Ba2SnPbAs2I2 (Pmm2)

This crystal was built from BaPbAsI (Pmm2; itself a randomly generated crystal) by making a 1 + 1 superlattice of Pb and Sn (001) planes (on the ordered crystal's own axes).

VASP relaxed the cell in PBE, with PBE PAW potentials (As, Sn_d, I, Ba_sv, Pb_d), a 450 eV cutoff, Gaussian smearing of 0.02 eV. That geometry also served for r2SCAN (VASP).

Computing times, on virtual CPUs of a shared server
Method | k-points | One run
PBE (VASP) | 6×5×2 | 4 min on 2 CPUs
r2SCAN (VASP) | 6×5×2 | 13 min on 4 CPUs
One run is the wall time to compute the 8-atom cell from scratch, at fixed geometry with those k-points, plus any analysis of its bands, orbitals and charges, which differs between methods.

A machine-learned potential finds that this structure, once disturbed, distorts and gains at least 107 meV per atom. Spin-orbit coupling is left out of the properties listed below, though the crystal holds I and Pb. The formation energy's elemental references include the I2 molecule.

The crystal is orthorhombic (Pmm2). Its primitive cell in extended XYZ format, in Å:
8
Lattice="4.4373 0 0 0 5.4608 0 0 0 16.8674" pbc="T T T"
As 0 2.73 5.798
As 0 2.73 14.152
I 2.219 0 1.593
I 2.219 0 9.959
Ba 0 0 4.109
Ba 0 0 12.478
Sn 2.219 2.73 7.463
Pb 2.219 2.73 15.9

Ba has 2 As at 3.20 to 3.21 and 2 I at 3.35 to 3.36 Å.

Property | Method and value
Band gap (eV) | PBE gives 0.00, r2SCAN gives 0.14
Formation energy (eV/atom) | PBE gives −0.699
Volume per atom (Å³) | PBE gives 51.09

It has no band gap in PBE. The machine-learned potential MACE-MPA-0 has no result, as it relaxes the crystal to another structure.